Relaxed point defects in AcBiOTe2 (P4/nmm)

Each is one defect in a periodic cell, named by the atoms that it adds and removes. Nearby atoms may have rearranged, and its site needn't be the most stable one. Unless it was free, the lattice is the bulk crystal's, which may come from another functional.

Ac in place of one Te atom (Ac11Bi10O10Te19, charge +2, atomic moments summing to 0.7 μB), relaxed in r2SCAN:
50
Lattice="-4.3757 -8.7515 0 -8.7515 4.3757 0 4.3757 0 -16.1133" pbc="T T T"
O -1.092 1.11 -16.107
Ac -7.666 -3.277 -15.19
Ac -3.307 -3.272 -14.905
Ac 1.08 -3.277 -14.905
Ac -3.291 1.121 -14.897
Ac 1.097 1.1 -14.896
Te -1.109 -1.092 -13.072
Te -1.042 -5.521 -12.918
Te -5.514 -5.419 -12.872
Te -5.545 -1.15 -12.94
Te -5.421 3.33 -12.886
Ac -7.638 -3.323 -11.575
Bi -1.093 -1.044 -10.228
Bi -1.191 -5.321 -9.916
Bi -5.516 -1.058 -9.945
Bi -5.492 -5.533 -9.784
Bi -5.452 3.317 -9.819
Te -3.262 1.022 -9.681
Te -3.307 -7.722 -9.627
Te -3.176 -3.288 -9.58
Te -7.547 1.064 -9.647
Te -5.461 -5.488 -6.477
Te -1.057 -5.512 -6.496
Te -5.449 -1.143 -6.524
Te -1.061 -1.131 -6.52
Te -5.425 3.255 -6.492
Bi -3.275 -7.686 -5.931
Bi -7.643 -3.284 -5.891
Bi -3.252 -3.278 -5.922
Bi -3.25 1.032 -5.947
Bi -7.658 1.094 -5.939
Te -3.282 -7.639 -3.091
Te -3.317 -3.266 -3.086
Te -7.669 -3.25 -3.08
Te -7.651 1.103 -3.099
Te -3.291 1.093 -3.107
Ac -9.822 -5.502 -1.296
Ac -5.511 -5.432 -1.294
Ac -1.137 -1.117 -1.3
Ac -9.825 -1.041 -1.293
Ac -5.477 -1.076 -1.225
O -5.501 -7.65 -0.089
O -3.298 -5.435 -0.089
O -9.826 -3.269 -0.095
O -7.665 3.262 -0.098
O -7.667 -5.464 -0.009
O -5.49 -3.275 0.001
O -7.674 -1.072 -0.001
O -3.29 -1.091 -0.001
O -9.854 1.11 -0.003

Ac in place of one Te atom (Ac11Bi10O10Te19, charge +4, atomic moments summing to 0.7 μB), loosely relaxed in r2SCAN:
50
Lattice="-4.3757 -8.7515 0 -8.7515 4.3757 0 4.3757 0 -16.1133" pbc="T T T"
O -1.047 -7.73 -15.999
O -3.255 -5.477 -15.974
O -5.454 -3.318 -15.963
O -1.097 -3.267 -15.966
O -3.292 -1.117 -15.968
O 1.151 -1.073 -16.001
O -5.5 1.136 -15.999
O -3.329 3.229 -16
O 1.097 -5.485 -15.883
O -1.082 1.072 -15.88
Ac -7.647 -3.34 -14.698
Ac -3.273 -3.295 -14.689
Ac 1.092 -3.253 -14.682
Ac -3.31 1.069 -14.684
Ac 1.143 1.078 -14.682
Te -5.437 -5.531 -12.982
Te -1.083 -5.461 -12.977
Te -5.462 -1.084 -12.989
Te -5.48 3.233 -12.964
Te -1.095 -1.092 -12.913
Te -7.662 -3.267 -10.437
Bi -5.399 -5.538 -10.159
Bi -1.197 -5.365 -10.152
Bi -5.415 -0.979 -10.167
Bi -1.098 -1.081 -10.086
Bi -5.548 3.214 -10.136
Te -3.287 -7.663 -9.529
Te -3.287 -3.249 -9.548
Te -7.675 1.094 -9.503
Te -3.267 1.113 -9.508
Bi -7.665 -3.256 -7.581
Te -5.622 -5.348 -6.552
Te -9.722 -1.162 -6.535
Te -5.537 -1.182 -6.54
Te -5.423 3.404 -6.52
Bi -3.323 -3.262 -6.066
Bi -3.215 1.164 -6.074
Bi -3.232 -7.654 -6.047
Te -1.099 -1.079 -5.959
Bi -7.705 1.037 -6.037
Ac -7.656 -3.296 -4.274
Te -11.135 -3.311 -3.215
Te -4.19 -3.267 -3.231
Te -7.701 0.229 -3.206
Te -3.237 1.991 -3.232
Ac -1.086 -1.115 -1.091
Ac -5.434 -1.051 -0.951
Ac -9.862 -5.546 -0.941
Ac -5.409 -5.508 -0.938
Ac -9.891 -1.079 -0.933

Bi in place of one O atom (Ac10Bi11O9Te20, charge +3), loosely relaxed in r2SCAN:
50
Lattice="-4.3757 -8.7515 0 -8.7515 4.3757 0 4.3757 0 -16.1133" pbc="T T T"
O -1.023 -7.634 -15.771
Bi -6.696 -3.276 -15.781
Ac -3.109 -3.25 -15.027
Ac 1.221 -3.318 -15.042
Ac -3.156 1.096 -15.034
Ac 1.065 1.093 -14.904
Te -5.581 -5.353 -13.173
Ac -8.418 -3.298 -13.182
Te -5.533 -1.24 -13.218
Te -1.128 -1.058 -13.149
Te -1.409 -5.087 -12.826
Te -5.758 2.837 -12.833
Bi -1.209 -1.12 -10.295
Bi -5.601 -1.033 -10.316
Bi -5.566 -5.451 -10.237
Bi -1.35 -5.378 -9.893
Bi -5.607 3.215 -9.915
Te -7.801 -3.253 -9.784
Te -3.364 1.092 -9.653
Te -3.442 -7.647 -9.604
Te -3.454 -3.222 -9.56
Te -7.789 1.075 -9.586
Te -5.503 -5.449 -6.605
Te -5.501 -1.094 -6.623
Te -1.114 -1.09 -6.618
Te -1.136 -5.468 -6.47
Te -5.506 3.319 -6.506
Bi -3.192 1.029 -6.053
Bi -7.589 1.054 -6.082
Bi -3.274 -7.689 -5.953
Bi -3.232 -3.283 -5.969
Bi -7.564 -3.323 -5.921
Te -3.047 0.999 -3.166
Te -7.525 1.176 -3.232
Te -7.53 -3.323 -3.078
Te -3.215 -3.227 -3.122
Te -3.093 -7.609 -3.042
Ac -9.627 -5.711 -1.595
Ac -9.643 -0.824 -1.63
Ac -5.327 -1.13 -1.379
Ac -5.337 -5.572 -1.209
Ac -0.947 -0.964 -1.18
O -2.982 -5.482 -0.258
O -7.606 -1.122 -0.172
O -5.368 1.037 -0.165
O -7.354 3.295 -0.215
O -7.634 -5.456 -0.097
O -5.354 -3.35 -0.065
O -9.68 1.176 -0.134
O -3.193 -1.094 -0.043

Bi in place of one Te atom (Ac20Bi21O20Te39, charge -1), relaxed in r2SCAN:
100
Lattice="4.3757 13.1272 0 13.1272 -4.3757 0 4.3757 4.3757 -16.1133" pbc="T T T"
O 9.848 3.281 -16.107
O 14.222 3.284 -16.109
O 12.037 5.467 -16.103
O 16.408 5.47 -16.108
O 9.847 7.654 -16.098
O 14.224 7.656 -16.094
O 18.595 7.659 -16.103
O 7.655 9.845 -16.103
O 12.039 9.844 -16.098
O 16.409 9.847 -16.105
O 9.847 12.036 -16.101
O 14.225 12.035 -16.096
O 18.597 12.033 -16.107
O 7.658 14.223 -16.107
O 12.04 14.223 -16.106
O 16.411 14.222 -16.11
Ac 14.224 1.096 -14.88
Ac 5.469 5.469 -14.899
Ac 9.844 5.467 -14.874
Ac 14.224 5.467 -14.862
Ac 18.593 5.468 -14.873
Ac 9.845 9.845 -14.865
Ac 14.223 9.846 -14.858
Ac 18.596 9.847 -14.867
Ac 9.849 14.224 -14.875
Ac 14.224 14.225 -14.863
Te 7.644 3.3 -13.081
Te 12.033 3.285 -13.067
Te 16.421 3.266 -13.082
Te 7.643 7.647 -13.099
Te 12.031 7.651 -13.062
Te 16.413 7.666 -13.057
Te 7.657 12.037 -13.071
Te 12.029 12.033 -13.058
Te 16.415 12.046 -13.064
Te 20.801 12.052 -13.104
Bi 7.622 3.306 -10.223
Bi 12.034 3.278 -10.192
Bi 16.444 3.252 -10.224
Bi 3.366 3.359 -10.249
Bi 7.575 7.575 -10.248
Bi 12.044 7.636 -10.192
Bi 16.434 7.673 -10.183
Bi 7.658 12.031 -10.21
Bi 12.012 12.01 -10.182
Bi 16.4 12.047 -10.193
Te 9.88 1.097 -9.603
Te 14.242 1.094 -9.591
Te 9.835 5.469 -9.592
Te 14.194 5.466 -9.609
Te 5.485 9.848 -9.602
Te 14.227 9.843 -9.585
Te 18.562 9.805 -9.6
Te 9.889 9.884 -9.596
Te 9.843 14.216 -9.603
Bi 5.473 5.47 -9.29
Te 12.034 -1.092 -6.516
Te 3.276 3.282 -6.516
Te 7.654 3.28 -6.507
Te 12.029 3.284 -6.515
Te 16.406 3.288 -6.505
Te 7.657 7.659 -6.518
Te 12.024 7.657 -6.518
Te 16.4 7.654 -6.507
Te 7.653 12.034 -6.52
Te 12.038 12.039 -6.509
Bi 5.472 1.096 -5.906
Bi 9.849 1.1 -5.914
Bi 14.222 1.096 -5.907
Bi 9.849 5.476 -5.903
Bi 14.221 5.472 -5.913
Bi 5.473 9.849 -5.906
Bi 9.847 9.849 -5.914
Bi 14.222 9.848 -5.908
Bi 18.599 9.85 -5.915
Bi 5.472 5.473 -5.842
Te 1.1 1.088 -3.049
Te 5.475 1.097 -3.045
Te 9.849 1.095 -3.048
Te 14.229 1.094 -3.045
Te 5.475 5.464 -2.968
Te 9.845 5.469 -3.04
Te 14.219 5.464 -3.047
Te 5.474 9.835 -3.045
Te 9.85 9.84 -3.047
Te 14.221 9.842 -3.047
Ac 7.66 -1.093 -1.218
Ac 12.03 -1.089 -1.228
Ac 3.284 3.282 -1.217
Ac 7.664 3.279 -1.206
Ac 12.032 3.283 -1.212
Ac 3.281 7.659 -1.21
Ac 7.665 7.658 -1.206
Ac 12.033 7.657 -1.215
Ac 16.408 7.653 -1.227
Ac 7.665 12.029 -1.226
O 12.031 -3.281 -0.017
O 14.217 -1.09 -0.009
O 3.287 1.09 -0.012
O 5.472 12.029 -0.012
